Relaxed structures from a DFT study of one Ni atom on free-standing graphene with a divacancy whose 4 rim atoms each carry one H

They can include metastable forms and reference structures, such as a clean host or a free molecule. Learned potentials proposed many of the starting structures, and made any amorphous part.

A slab (C70H4Ni), relaxed in r2SCAN+rVV10:
75
Lattice="14.7285 0 0 -7.3642 12.7552 0 0 0 14" pbc="T T F"
H 13.589 0.194 6.027
H -6.672 11.891 6.025
C 6.729 10.238 6.527
C 7.97 10.938 6.533
C 5.457 10.972 6.527
C 5.444 12.397 6.535
C 6.725 8.835 6.784
C 4.245 10.267 6.785
C 11.64 0.366 6.909
C 5.496 8.144 6.882
C 7.958 8.152 6.912
C 4.261 8.858 6.883
C -5.547 10.29 6.907
C 3.036 10.994 6.913
C 5.502 6.739 7.018
C 7.961 6.738 7.024
C 3.041 8.16 7.018
C 9.183 8.871 6.982
C 1.81 10.289 7.025
C 3.047 12.413 6.984
C 9.191 0.368 7.105
C 9.197 1.783 7.137
C 6.74 4.618 7.142
C 4.275 6.039 7.119
C 6.735 6.033 7.056
C 9.19 6.034 7.112
C 3.048 6.747 7.119
C 10.412 6.75 7.136
C -4.321 8.169 7.104
C 0.585 8.172 7.142
C -3.099 8.882 7.136
C 1.813 8.875 7.056
C 0.587 11.001 7.112
C 0.595 12.418 7.136
C 6.737 0.374 7.192
C 6.741 1.79 7.205
C 11.66 1.778 7.159
C 7.971 2.494 7.168
C 10.435 2.486 7.172
C 5.512 3.915 7.212
C 7.967 3.911 7.158
C 10.424 3.912 7.205
C 4.282 4.626 7.224
C 9.196 4.618 7.161
C 11.643 4.63 7.228
C -3.09 6.047 7.192
C 1.821 6.047 7.224
C -1.864 6.759 7.205
C 0.59 6.756 7.212
C -1.87 8.175 7.167
C -0.641 8.88 7.157
C -3.109 10.306 7.17
C -0.643 10.298 7.16
C -4.335 11.013 7.157
C -1.869 11.009 7.204
C -1.856 12.424 7.227
C 4.288 0.381 7.325
C 5.516 2.503 7.261
C -1.858 3.93 7.327
C 3.06 3.929 7.342
C 1.828 4.64 7.343
C -0.635 6.054 7.262
C 4.287 1.798 7.359
C 3.068 2.518 7.447
C 12.879 2.509 7.394
C 0.602 3.941 7.447
C -0.631 4.637 7.36
C -4.311 12.433 7.392
C 1.915 0.428 7.705
C 1.857 1.809 7.664
C -0.631 1.898 7.706
C 0.595 2.538 7.665
H 14.073 0.837 7.942
H -6.356 12.631 7.94
Ni 6.655 11.577 7.975

A slab (C70H4Ni, net moment 2 μB), relaxed in r2SCAN+rVV10:
75
Lattice="14.7285 0 0 -7.3642 12.7552 0 0 0 14" pbc="T T F"
H 13.608 0.179 6.026
H -6.65 11.876 6.028
C 6.748 10.222 6.524
C 7.989 10.922 6.535
C 5.477 10.956 6.524
C 5.463 12.38 6.534
C 6.743 8.818 6.778
C 4.264 10.25 6.778
C 11.659 0.349 6.909
C 5.515 8.127 6.875
C 7.977 8.134 6.908
C 4.279 8.84 6.875
C -5.529 10.272 6.91
C 3.055 10.976 6.907
C 5.52 6.721 7.012
C 7.979 6.72 7.019
C 3.059 8.142 7.013
C 9.201 8.853 6.981
C 1.828 10.271 7.018
C 3.065 12.396 6.98
C 9.209 0.35 7.102
C 9.215 1.766 7.136
C 6.758 4.601 7.139
C 4.293 6.021 7.117
C 6.754 6.015 7.05
C 9.208 6.017 7.11
C 3.066 6.729 7.118
C 10.431 6.732 7.137
C -4.303 8.151 7.105
C 0.604 8.154 7.142
C -3.08 8.864 7.138
C 1.831 8.857 7.051
C 0.605 10.984 7.107
C 0.614 12.4 7.133
C 6.756 0.356 7.191
C 6.759 1.773 7.205
C 11.679 1.76 7.164
C 7.989 2.476 7.166
C 10.454 2.468 7.175
C 5.53 3.897 7.213
C 7.985 3.893 7.155
C 10.442 3.894 7.209
C 4.3 4.608 7.228
C 9.214 4.6 7.16
C 11.661 4.612 7.236
C -3.071 6.029 7.197
C 1.839 6.029 7.231
C -1.846 6.741 7.211
C 0.608 6.739 7.218
C -1.852 8.158 7.17
C -0.622 8.863 7.157
C -3.09 10.288 7.173
C -0.625 10.28 7.158
C -4.317 10.995 7.163
C -1.85 10.991 7.205
C -1.838 12.406 7.229
C 4.307 0.363 7.332
C 5.535 2.485 7.265
C -1.84 3.912 7.339
C -0.617 6.037 7.272
C 4.306 1.78 7.367
C 12.897 2.491 7.404
C 3.079 3.911 7.353
C -0.612 4.62 7.374
C 1.846 4.623 7.355
C -4.292 12.415 7.401
C 3.086 2.5 7.46
C 0.621 3.924 7.464
C 1.934 0.41 7.718
C 1.875 1.791 7.679
C -0.613 1.88 7.718
C 0.613 2.52 7.681
H 14.089 0.818 7.949
Ni 6.672 11.558 7.974
H -6.335 12.611 7.955

A slab (C70H4Ni, net moment 2 μB), relaxed in r2SCAN+rVV10:
75
Lattice="14.7285 0 0 -7.3642 12.7552 0 0 0 14" pbc="T T F"
H 13.658 0.14 5.611
H -6.759 11.941 5.673
C 7.945 10.895 5.926
C 5.406 12.356 5.893
C 6.72 10.244 5.965
C 5.457 10.971 5.958
C 11.626 0.342 6.222
C 6.71 8.839 6.177
C -5.574 10.264 6.245
C 4.247 10.261 6.178
C 5.483 8.137 6.274
C 7.939 8.139 6.271
C 4.252 8.848 6.277
C 9.165 8.845 6.315
C 3.027 10.978 6.271
C 3.028 12.394 6.307
C 9.172 0.351 6.41
C 9.181 1.765 6.43
C 6.719 6.019 6.406
C 9.173 6.017 6.427
C 5.488 6.729 6.389
C 7.944 6.721 6.365
C 10.398 6.73 6.443
C -4.335 8.146 6.413
C 3.03 8.149 6.393
C -3.113 8.86 6.438
C 1.8 8.86 6.411
C 1.798 10.272 6.37
C 0.574 10.983 6.435
C 0.579 12.4 6.449
C 6.721 0.354 6.506
C 6.726 1.773 6.521
C 11.645 1.761 6.464
C 7.955 2.476 6.471
C 10.421 2.468 6.462
C 7.95 3.895 6.469
C 10.408 3.893 6.499
C 6.724 4.604 6.476
C 9.179 4.6 6.465
C 11.628 4.609 6.528
C -3.104 6.027 6.495
C 4.261 6.027 6.489
C -1.88 6.739 6.514
C 3.034 6.736 6.49
C -1.884 8.155 6.474
C 0.572 8.155 6.479
C -0.654 8.861 6.475
C -3.122 10.282 6.477
C -0.656 10.277 6.475
C -4.352 10.984 6.487
C -1.882 10.985 6.516
C -1.868 12.397 6.55
C 5.506 2.49 6.597
C -1.876 3.909 6.642
C 5.497 3.902 6.555
C 4.265 4.614 6.586
C -0.651 6.037 6.588
C 1.805 6.035 6.586
C 0.574 6.741 6.555
C 4.27 0.35 6.669
C 4.275 1.784 6.706
C 12.859 2.489 6.722
C 3.04 3.924 6.715
C -0.65 4.621 6.692
C 1.808 4.628 6.713
C -4.336 12.39 6.746
C 3.039 2.506 6.812
C 0.579 3.928 6.808
C 0.558 2.527 7.039
C 1.813 1.797 7.064
C -0.661 1.869 7.069
C 1.885 0.379 7.183
H 14.048 0.827 7.336
H -6.362 12.586 7.467
Ni 3.242 1.129 8.389

A slab (C70H4Ni, net moment 2 μB), relaxed in r2SCAN+rVV10:
75
Lattice="14.7285 0 0 -7.3642 12.7552 0 0 0 14" pbc="T T F"
H -6.66 11.635 5.727
H 6.112 12.666 5.735
H -0.243 1.533 5.835
C 7.937 10.873 6.591
C 5.443 12.288 6.566
Ni 0.07 0.006 6.732
C 6.705 10.175 6.704
C 5.459 10.888 6.706
C 11.66 0.321 6.818
C 11.699 1.76 6.926
C -0.486 1.858 6.9
C -5.557 10.258 6.942
C 12.927 2.477 7.023
C 6.725 8.806 7.008
C 4.259 10.224 6.999
C 3.063 12.385 7.014
C 9.202 0.344 7.122
C 9.219 1.762 7.132
C 10.46 2.462 7.077
C 7.966 8.121 7.104
C 9.185 8.843 7.098
C -4.338 11 7.115
C 3.048 10.965 7.07
C 6.738 0.353 7.246
C 7.99 2.468 7.24
C 10.447 3.879 7.188
C 9.213 4.589 7.246
C 7.976 6.711 7.231
C -4.311 8.144 7.215
C 5.503 8.118 7.187
C 4.274 8.826 7.185
C -3.091 8.864 7.226
C -3.102 10.287 7.19
C 1.82 10.271 7.212
C -1.871 10.99 7.235
C 0.595 10.982 7.226
C -1.866 12.405 7.248
C 0.605 12.399 7.194
C 4.266 0.358 7.308
C 6.755 1.767 7.293
C -1.827 3.884 7.254
C 7.986 3.886 7.277
C 11.668 4.593 7.254
C -3.071 6.017 7.302
C 6.751 6.008 7.312
C 9.206 6.007 7.254
C -1.856 6.74 7.349
C 5.52 6.719 7.338
C 10.428 6.725 7.26
C 3.053 8.144 7.345
C -1.863 8.158 7.307
C -0.634 8.866 7.321
C 1.824 8.859 7.323
C -0.637 10.279 7.266
C -4.34 12.413 7.272
C 4.298 1.782 7.429
C 5.527 2.478 7.398
C 0.662 2.563 7.392
C 5.53 3.897 7.432
C -0.615 4.626 7.414
C 6.758 4.596 7.352
C -0.625 6.035 7.431
C 0.596 8.159 7.388
C 1.798 0.415 7.466
C 1.859 1.849 7.496
C 3.089 2.518 7.517
C 0.626 3.95 7.532
C 4.309 4.617 7.507
C 1.837 6.049 7.546
C 4.297 6.029 7.461
C 0.603 6.746 7.476
C 3.066 6.74 7.473
C 3.082 3.928 7.566
C 1.852 4.642 7.602
H -6.228 12.742 8.273

A slab (C70H4Ni, net moment 2 μB), relaxed in r2SCAN+rVV10:
75
Lattice="14.7285 0 0 -7.3642 12.7552 0 0 0 14" pbc="T T F"
H 13.26 0.011 5.593
H -6.62 11.49 5.588
C 6.692 10.203 6.568
C 5.487 10.898 6.573
C 7.928 11.011 6.575
C 5.568 12.371 6.579
C 6.726 8.82 6.719
C 4.273 10.236 6.736
C 5.502 8.118 6.824
C 4.278 8.825 6.835
C 7.974 8.139 6.854
C 3.061 10.975 6.884
C 11.699 0.348 6.961
C 6.752 6.017 6.999
C 5.521 6.714 6.968
C 7.983 6.735 6.962
C 3.054 8.139 6.99
C 1.835 8.858 7.037
C 9.193 8.882 6.962
C -5.549 10.308 6.959
C 1.841 10.282 7.002
C 3.094 12.402 6.98
C 9.227 0.352 7.103
C 9.228 1.77 7.141
C 7.991 3.894 7.123
C 6.76 4.606 7.102
C 9.222 4.603 7.118
C 4.296 6.021 7.09
C 9.215 6.024 7.06
C 3.066 6.732 7.1
C 10.43 6.742 7.1
C -4.309 8.168 7.088
C 0.609 8.159 7.137
C -3.083 8.878 7.148
C 0.609 10.993 7.102
C 0.623 12.404 7.129
C 6.754 0.359 7.189
C 11.695 1.743 7.193
C 6.762 1.777 7.194
C 7.994 2.482 7.151
C 10.459 2.467 7.179
C 5.536 3.904 7.194
C 10.449 3.892 7.177
C 4.307 4.617 7.212
C 11.672 4.612 7.199
C -3.067 6.029 7.168
C 1.844 6.04 7.225
C -1.843 6.746 7.194
C 0.613 6.747 7.214
C -1.848 8.166 7.167
C -0.624 8.869 7.157
C -3.095 10.292 7.199
C -0.625 10.289 7.158
C -4.341 11 7.204
C -1.855 10.995 7.21
C -1.843 12.414 7.226
C 4.293 0.372 7.324
C 5.539 2.489 7.255
C -1.825 3.905 7.308
C -0.615 6.042 7.261
Ni 7.338 12.713 7.275
C 4.309 1.789 7.369
C 12.921 2.482 7.389
C 3.085 3.93 7.363
C -0.607 4.627 7.364
C 1.86 4.637 7.365
C -4.313 12.431 7.403
C 3.095 2.52 7.485
C 0.633 3.941 7.484
C 1.894 0.423 7.714
C 1.888 1.838 7.708
C -0.583 1.854 7.707
C 0.645 2.556 7.705
H 14.032 0.96 8.408
H -6.191 12.635 8.412

A slab (C70H4Ni, net moment 2 μB), relaxed in r2SCAN+rVV10:
75
Lattice="14.7285 0 0 -7.3642 12.7552 0 0 0 14" pbc="T T F"
H -6.72 11.884 5.605
H 13.715 0.104 5.704
C 7.986 10.845 5.887
C 5.455 12.315 5.949
C 6.761 10.197 5.957
C 5.502 10.927 5.973
C 6.752 8.793 6.171
C -5.528 10.224 6.21
C 4.289 10.216 6.177
C 11.667 0.291 6.265
C 5.526 8.091 6.266
C 7.983 8.095 6.261
C 4.294 8.802 6.265
C 9.208 8.804 6.296
C 3.068 10.93 6.273
C 3.068 12.345 6.324
C 9.212 0.303 6.417
C 9.219 1.719 6.443
C 6.762 5.974 6.398
C 9.214 5.973 6.428
C 5.531 6.683 6.377
C 7.986 6.678 6.359
C 10.438 6.686 6.44
C -4.293 8.103 6.398
C 3.073 8.102 6.374
C -3.072 8.819 6.415
C 1.842 8.813 6.392
C -3.083 10.244 6.446
C -0.617 10.234 6.449
C 1.838 10.225 6.357
C 0.614 10.937 6.417
C -4.308 10.951 6.45
C 0.619 12.354 6.437
C 6.761 0.31 6.483
C 6.766 1.726 6.503
C 11.678 1.709 6.508
C 7.994 2.431 6.47
C 10.455 2.422 6.489
C 7.99 3.849 6.469
C 10.444 3.848 6.521
C 5.54 3.852 6.537
C 6.766 4.558 6.466
C 9.217 4.556 6.473
C -3.065 5.983 6.499
C 4.305 5.979 6.471
C -1.839 6.696 6.509
C 0.62 6.696 6.537
C 3.078 6.688 6.469
C -1.844 8.112 6.456
C 0.614 8.109 6.458
C -0.613 8.817 6.452
C -1.843 10.945 6.483
C -1.833 12.359 6.512
C 4.313 0.315 6.625
C 5.543 2.439 6.571
C 4.313 4.565 6.566
C 11.659 4.566 6.552
C -0.607 5.998 6.585
C 1.852 5.985 6.566
C 4.316 1.733 6.674
C -1.843 3.859 6.674
C 3.093 3.864 6.694
C -0.603 4.58 6.701
C 1.867 4.579 6.698
C -4.285 12.366 6.707
C 12.887 2.427 6.763
C 3.101 2.45 6.791
C 0.641 3.87 6.804
C 1.899 1.732 7.029
C 1.939 0.348 7.058
C 0.641 2.455 7.065
C -0.623 1.813 7.201
H -6.317 12.565 7.328
H 14.072 0.776 7.495
Ni -0.636 3.372 8.395
